Relaxed surfaces of Zr11N10Hg4 (P-3m1)

Miller indices refer to the conventional cell with roughly a = 3.3 Å, c = 38.3 Å. A slab's termination, or an adsorbate's site, needn't be the most stable one. Unless it was free, the lattice is the bulk crystal's, which may come from another functional.

A (0001) slab (4 Hg, 10 N and 11 Zr atoms), relaxed in r2SCAN with the first 21 atoms held:
25
Lattice="3.2566 0 0 -1.6283 2.8203 0 0 0 50.9467" pbc="T T F"
Zr 1.628 0.94 12.346
N 0 0 13.593
Zr 0 1.88 14.883
N 1.628 0.94 16.234
Zr 0 0 17.576
N 0 1.88 18.872
Zr 1.628 0.94 20.183
N 0 0 21.516
Zr 0 1.88 22.838
N 1.628 0.94 24.153
Zr 0 0 25.473
N 0 1.88 26.794
Zr 1.628 0.94 28.109
N 0 0 29.431
Zr 0 1.88 30.764
N 1.628 0.94 32.074
Zr 0 0 33.37
N 0 1.88 34.713
Zr 1.628 0.94 36.064
N 0 0 37.353
Zr 0 1.88 38.601
Hg 1.628 0.94 7.223
Hg 0 1.88 9.953
Hg 1.628 0.94 40.994
Hg 0 1.88 43.724

A (01-13) slab (16 Hg, 40 N and 44 Zr atoms), relaxed in r2SCAN with the first 38 atoms held:
100
Lattice="3.2566 0 0 -1.6283 39.3062 0 0 0 25.8002" pbc="T T F"
N 0 37.814 10.889
Zr 0 10.747 11.079
N 1.628 32.455 11.108
Zr 1.628 5.369 11.302
Hg 0 18.361 11.326
N 0 27.098 11.326
Zr 0 0 11.523
N 1.628 12.209 11.72
Hg 1.628 20.945 11.72
Zr 0 33.938 11.744
N 0 6.851 11.938
Zr 1.628 28.559 11.967
N 1.628 1.492 12.157
Zr 0 13.629 12.369
N 1.628 35.441 12.375
Zr 1.628 8.319 12.577
N 0 30.081 12.594
Zr 0 2.978 12.792
Hg 1.628 16.176 12.771
Hg 1.628 23.737 13.029
Zr 0 36.935 13.008
N 0 9.833 13.206
Zr 1.628 31.594 13.223
N 1.628 4.472 13.425
Zr 0 26.284 13.431
N 1.628 38.421 13.643
Zr 1.628 11.354 13.834
N 0 33.062 13.862
Zr 0 5.976 14.056
Hg 1.628 18.969 14.081
N 1.628 27.705 14.08
Zr 1.628 0.607 14.277
N 0 12.816 14.474
Hg 0 21.552 14.474
Zr 1.628 34.545 14.498
N 1.628 7.458 14.692
Zr 0 29.166 14.721
N 0 2.099 14.911
Hg 1.629 22.695 7.307
Zr 0 35.83 7.705
Zr 1.628 30.418 7.912
N 0 8.887 7.96
Hg 0 20.261 8.05
Zr 0 25.101 8.071
N 1.628 37.23 8.076
N 1.628 3.493 8.162
N 0 31.819 8.322
Zr 1.628 10.051 8.406
N 1.629 26.468 8.512
Zr 0 4.657 8.615
Hg 1.628 17.811 8.657
N 0 11.702 8.95
Zr 0 38.629 8.884
Zr 1.628 33.257 9.001
N 1.628 6.249 9.235
Zr 0 27.88 9.217
N 0 0.832 9.402
Zr 1.628 12.972 9.628
N 0 34.82 9.626
Zr 0 7.687 9.673
Hg 0 15.485 9.704
Zr 1.629 2.296 9.868
N 1.628 29.453 9.852
Hg -0.001 22.992 10.221
Zr 1.628 36.299 10.269
N 1.628 9.202 10.408
Zr 0 30.946 10.488
N 0 3.826 10.617
Zr 1.629 25.614 10.69
Zr 1.628 14.299 15.11
N 0 36.087 15.183
Zr 0 8.967 15.312
N 1.628 30.711 15.392
Zr 1.628 3.614 15.531
Hg 0.001 16.921 15.579
N 1.628 10.461 15.948
Zr 1.628 37.617 15.932
Hg 0 24.429 16.096
Zr 0 32.226 16.128
N 0 5.093 16.174
Zr 1.628 26.941 16.172
N 0 39.081 16.398
Zr 0 12.033 16.583
N 1.628 33.664 16.565
Zr 1.628 6.657 16.8
Zr 0 1.285 16.916
N 0 28.211 16.85
Hg 1.628 22.102 17.144
Zr 0 35.257 17.185
N 1.628 13.445 17.289
Zr 1.628 29.862 17.394
N 0 8.095 17.478
N 1.628 36.42 17.638
N 1.628 2.684 17.724
Zr 0 14.812 17.729
Hg 0 19.653 17.75
N 0 31.027 17.84
Zr 1.629 9.495 17.888
Zr 0 4.083 18.096
Hg 1.628 17.218 18.493

A (01-12) slab (16 Hg, 40 N and 44 Zr atoms), relaxed in r2SCAN with the first 38 atoms held:
100
Lattice="3.2566 0 0 0 38.797 0 0 0 26.0017" pbc="T T F"
N 0 34.881 11.027
N 1.628 1.443 11.189
N 0 6.804 11.352
Zr 1.628 25.672 11.43
N 1.628 12.164 11.514
Hg 0 18.329 11.559
Zr 0 30.984 11.599
Zr 1.628 36.326 11.765
Zr 0 2.881 11.928
Zr 1.628 8.223 12.093
Hg 1.628 20.878 12.134
N 0 27.043 12.178
Zr 0 13.535 12.263
N 1.628 32.403 12.341
N 0 37.764 12.503
N 1.628 4.326 12.666
N 0 9.688 12.828
Hg 1.628 16.047 12.844
Zr 1.628 28.456 12.921
Zr 0 33.836 13.081
Zr 1.628 0.41 13.242
Zr 0 5.781 13.403
Zr 1.628 11.161 13.562
Hg 1.628 23.57 13.639
N 0 29.929 13.655
N 1.628 35.291 13.817
N 0 1.853 13.98
N 1.628 7.214 14.142
Zr 0 26.082 14.22
N 0 12.574 14.305
Hg 1.628 18.739 14.349
Zr 1.628 31.394 14.39
Zr 0 36.736 14.555
Zr 1.628 3.291 14.719
Zr 0 8.633 14.884
Hg 0 21.288 14.925
N 1.628 27.453 14.969
Zr 1.628 13.945 15.053
Zr 0 33.073 7.722
Hg 1.628 22.927 7.86
Zr 1.628 38.429 7.852
Zr 0 4.982 8.02
Zr 1.628 10.337 8.193
N 1.628 34.449 8.249
N 0 29.249 8.345
N 0 0.999 8.389
N 1.628 6.355 8.546
Hg 0 20.448 8.538
N 0 11.762 8.659
Zr 1.628 30.389 8.727
Zr 0 25.271 8.794
Hg 1.628 17.923 8.858
Zr 0 35.829 8.98
Zr 1.628 2.378 9.138
Zr 0 7.725 9.303
N 1.628 26.59 9.333
Zr 1.628 13.033 9.463
N 0 32.015 9.558
Hg 0 15.531 9.739
N 1.628 37.349 9.713
N 0 3.902 9.883
N 1.628 9.255 10.048
Zr 0 28.014 10.04
Zr 1.628 33.434 10.355
Zr 0 38.779 10.491
Zr 1.628 5.338 10.648
Zr 0 10.725 10.798
Hg 0 23.059 10.808
N 1.628 29.542 10.866
N 0 32.829 15.162
N 1.628 38.178 15.357
N 0 4.739 15.517
N 1.628 10.071 15.657
Hg 0 16.558 15.672
Zr 0 28.877 15.672
Zr 1.628 34.27 15.987
Zr 0 0.825 16.173
Zr 1.628 6.191 16.338
N 1.628 30.33 16.425
Zr 0 11.604 16.474
N 0 35.703 16.517
N 1.628 2.268 16.699
Hg 0 24.061 16.725
N 0 7.632 16.849
Zr 1.628 26.559 17.007
N 1.628 13.028 17.168
Zr 0 31.912 17.29
Zr 1.628 37.213 17.303
Zr 0 3.779 17.467
Zr 1.628 9.17 17.633
Hg 1.628 21.681 17.635
Zr 0 14.354 17.697
N 1.628 33.077 17.67
N 0 27.826 17.798
N 0 38.344 17.827
N 1.628 4.914 17.989
Hg 0 19.167 17.968
N 0 10.283 18.138
Zr 1.628 29.247 18.276
Hg 1.628 16.695 18.626

A (01-11) slab (16 Hg, 40 N and 44 Zr atoms), relaxed in r2SCAN with the first 38 atoms held:
100
Lattice="3.2566 0 0 -1.6283 38.4883 0 0 0 26.221" pbc="T T F"
Zr 1.628 8.082 11.125
Zr 1.628 33.35 11.154
Hg 0 18.201 11.325
N 1.628 4.154 11.414
N 1.628 29.411 11.444
Zr 1.628 0.207 11.704
Zr 0 13.368 11.68
Zr 1.628 25.534 11.729
N 0 9.491 11.965
N 0 34.748 11.994
Hg 1.628 20.701 12.084
Zr 0 5.552 12.254
Zr 0 30.819 12.283
Hg 1.628 15.831 12.441
N 0 1.592 12.545
N 0 26.847 12.575
Zr 1.628 10.906 12.803
Zr 1.628 36.136 12.835
N 1.628 6.928 13.096
N 1.628 32.181 13.125
Zr 1.628 2.973 13.386
Zr 1.628 28.202 13.418
N 0 12.261 13.646
N 0 37.516 13.676
Hg 1.628 23.277 13.78
Zr 0 8.289 13.938
Zr 0 33.557 13.967
Hg 1.628 18.407 14.137
N 0 4.36 14.227
N 0 29.618 14.256
Zr 0 0.413 14.517
Zr 1.628 13.575 14.492
Zr 0 25.74 14.541
N 1.628 9.697 14.777
N 1.628 34.955 14.807
Hg 0 20.908 14.896
Zr 1.628 5.758 15.067
Zr 1.628 31.026 15.095
N 1.628 31.95 7.783
Zr 1.628 27.793 7.923
Zr 1.628 2.605 7.983
Hg 1.628 22.974 8.071
N 0 12.023 8.261
N 0 37.224 8.322
Zr 0 33.051 8.387
Zr 0 7.931 8.472
N 0 3.94 8.598
Hg 1.628 18 8.583
Hg 0 20.511 8.588
N 0 29.136 8.657
Zr 1.628 13.075 8.807
Zr 1.628 38.358 8.787
Zr 0 25.369 8.861
N 1.628 9.216 9.156
Hg 0 15.583 9.315
Zr 1.628 30.55 9.327
N 1.628 34.517 9.253
Zr 1.628 5.264 9.435
N 1.628 1.394 9.74
N 1.628 26.619 9.77
Zr 0 10.65 9.911
Zr 0 35.893 9.9
N 0 31.952 10.249
N 0 6.734 10.265
Zr 0 2.761 10.619
Zr 0 27.966 10.619
N 1.628 12.068 10.776
N 1.628 37.291 10.845
Hg 0 23.044 10.977
Hg 0 16.064 15.244
N 1.628 1.817 15.376
N 1.628 27.04 15.445
Zr 0 11.142 15.602
Zr 0 36.347 15.602
N 0 7.156 15.972
N 0 32.375 15.956
Zr 0 3.215 16.321
Zr 0 28.458 16.31
N 1.628 12.489 16.451
N 1.628 37.715 16.481
Zr 1.628 33.844 16.786
Zr 1.628 8.558 16.894
Hg 0 23.525 16.906
N 1.628 4.591 16.968
N 1.628 29.892 17.065
Zr 1.628 0.751 17.434
Zr 0 13.739 17.36
Zr 1.628 26.033 17.414
N 0 9.972 17.564
Hg 0 18.597 17.633
Hg 1.628 21.108 17.638
N 0 35.169 17.623
Zr 0 31.178 17.749
Zr 0 6.057 17.834
N 0 1.884 17.899
N 0 27.085 17.96
Hg 1.628 16.134 18.15
Zr 1.628 36.503 18.238
Zr 1.628 11.316 18.298
N 1.628 7.159 18.438

A (01-11) slab (16 Hg, 40 N and 44 Zr atoms), relaxed in r2SCAN with the first 41 atoms held:
100
Lattice="3.2566 0 0 -1.6283 38.4883 0 0 0 25.99" pbc="T T F"
N 0 12.261 10.863
N 0 37.516 10.893
Hg 1.628 23.277 10.997
Zr 0 8.289 11.155
Zr 0 33.557 11.184
N 0 4.36 11.444
Hg 1.628 18.407 11.354
N 0 29.618 11.473
Zr 0 0.413 11.734
Zr 1.628 13.575 11.71
Zr 0 25.74 11.758
N 1.628 9.697 11.994
N 1.628 34.955 12.024
Hg 0 20.908 12.113
Zr 1.628 5.758 12.284
Zr 1.628 31.026 12.313
Hg 0 16.038 12.471
N 1.628 1.799 12.575
N 1.628 27.053 12.604
Zr 0 11.113 12.833
Zr 0 36.342 12.865
N 0 7.134 13.125
N 0 32.387 13.155
Zr 0 3.179 13.416
Zr 0 28.408 13.448
N 1.628 12.468 13.676
N 1.628 37.722 13.706
Hg 0 23.484 13.809
Zr 1.628 8.496 13.968
Zr 1.628 33.763 13.997
Hg 0 18.614 14.167
N 1.628 4.567 14.257
N 1.628 29.824 14.286
Zr 1.628 0.62 14.547
Zr 0 13.781 14.522
Zr 1.628 25.947 14.571
N 0 9.904 14.807
N 0 35.161 14.837
Hg 1.628 21.114 14.926
Zr 0 5.965 15.097
Zr 0 31.232 15.125
N 0 6.923 7.799
N 0 32.163 7.814
Zr 0 2.794 8.003
Zr 0 28.009 7.951
Hg 0 23.188 8.101
N 1.628 12.256 8.317
Zr 1.628 8.032 8.38
Zr 1.628 33.262 8.417
N 1.628 37.435 8.361
Hg 0 18.224 8.607
Hg 1.628 20.731 8.624
N 1.629 4.099 8.655
N 1.629 29.349 8.688
Zr 1.628 0.077 8.83
Zr 0 13.304 8.875
Zr 1.629 25.586 8.882
N 0 9.462 9.279
N 0 34.734 9.285
Zr 0 5.515 9.353
Hg 1.629 15.811 9.352
Zr 0 30.761 9.361
N 0 1.613 9.771
N 0 26.83 9.798
Zr 1.628 36.099 9.935
Zr 1.629 10.883 9.951
N 1.628 6.949 10.263
N 1.628 32.162 10.28
Zr 1.628 28.174 10.647
Zr 1.628 2.971 10.668
Hg 1.626 16.269 15.28
N 0 2.004 15.401
N 0 27.247 15.473
Zr 1.628 11.345 15.641
Zr 1.628 36.554 15.636
N 1.628 7.352 15.951
N 1.628 32.58 15.987
Zr 1.628 3.431 16.334
Zr 1.628 28.664 16.34
N 0 12.7 16.485
N 0 37.926 16.511
Zr 0 8.802 16.803
Zr 0 34.053 16.816
Hg 1.628 23.727 16.939
N -0.001 4.851 17.06
N -0.001 30.099 17.095
Zr 1.628 13.921 17.389
Zr 0 26.237 17.442
Zr 0 0.97 17.46
N 1.628 10.125 17.607
Zr 1.628 6.152 17.747
Hg 1.627 18.794 17.671
Hg -0.001 21.306 17.672
N 1.628 35.378 17.656
Zr 1.628 31.385 17.78
N 1.628 2.106 17.924
N 1.628 27.289 17.989
Hg 0 16.324 18.172
Zr 0 11.48 18.329
Zr 0 36.712 18.268

A (01-12) slab (16 Hg, 40 N and 44 Zr atoms), relaxed in r2SCAN with the first 36 atoms held:
100
Lattice="3.2566 0 0 0 38.797 0 0 0 25.9974" pbc="T T F"
N 0 4.736 11.028
N 1.628 10.098 11.19
Hg 0 16.457 11.206
Zr 0 28.866 11.283
Zr 1.628 34.246 11.443
Zr 0 0.82 11.604
Zr 1.628 6.191 11.765
Zr 0 11.571 11.924
Hg 0 23.98 12.001
N 1.628 30.339 12.017
N 0 35.701 12.179
N 1.628 2.263 12.342
N 0 7.624 12.504
Zr 1.628 26.492 12.582
N 1.628 12.984 12.667
Hg 0 19.149 12.711
Zr 0 31.804 12.752
Zr 1.628 37.146 12.917
Zr 0 3.701 13.081
Zr 1.628 9.043 13.246
Hg 1.628 21.698 13.287
N 0 27.863 13.331
Zr 0 14.355 13.415
N 1.628 33.223 13.493
N 0 38.584 13.656
N 1.628 5.146 13.818
N 0 10.508 13.981
Hg 1.628 16.867 13.996
Zr 1.628 29.276 14.073
Zr 0 34.656 14.233
Zr 1.628 1.23 14.394
Zr 0 6.601 14.555
Zr 1.628 11.981 14.714
Hg 1.628 24.39 14.791
N 0 30.749 14.807
N 1.628 36.111 14.969
Hg 1.628 21.023 7.365
Zr 0 2.94 7.718
Zr 1.628 8.293 7.853
Zr 0 13.648 8.019
N 0 27.237 8.009
Hg 1.628 16.163 8.097
N 1.628 4.32 8.235
N 1.628 32.637 8.174
N 0 37.906 8.335
N 0 9.663 8.388
Zr 1.628 28.417 8.544
Zr 1.628 0.274 8.715
Zr 0 33.767 8.7
Hg 1.628 23.602 8.934
Zr 0 5.687 8.98
Zr 1.628 11.063 9.14
N 0 29.921 9.276
Hg 1.628 18.692 9.507
N 1.628 35.284 9.471
N 0 1.86 9.559
Zr 0 26.062 9.646
N 1.628 7.211 9.717
Zr 1.628 31.346 9.812
N 0 12.565 9.885
Zr 0 36.699 10.01
Zr 1.628 3.287 10.339
Zr 0 8.635 10.482
Hg 0 21.244 10.455
N 1.628 27.43 10.468
Zr 1.628 13.957 10.623
N 0 32.787 10.641
N 1.628 38.156 10.847
N 0 2.691 15.151
N 1.628 8.06 15.357
Zr 0 26.89 15.375
N 0 13.417 15.53
Hg 1.628 19.603 15.542
Zr 1.628 32.212 15.515
Zr 0 37.56 15.659
Zr 1.628 4.148 15.987
N 1.628 28.282 16.112
Zr 0 9.501 16.185
N 0 33.637 16.28
N 1.628 0.19 16.439
Zr 1.628 14.785 16.351
N 0 5.563 16.526
Hg 0 22.155 16.491
N 1.628 10.926 16.721
Zr 0 29.784 16.858
Zr 1.628 35.16 17.017
Hg 0 17.245 17.063
Zr 0 1.777 17.282
Zr 1.628 7.08 17.297
Zr 0 12.43 17.453
N 1.628 31.184 17.609
N 1.628 2.941 17.662
N 0 8.21 17.824
N 0 36.527 17.763
Hg 0 24.685 17.901
N 1.628 13.611 17.988
Zr 1.628 27.199 17.978
Zr 0 32.554 18.145
Zr 1.628 37.907 18.28
Hg 0 19.824 18.632
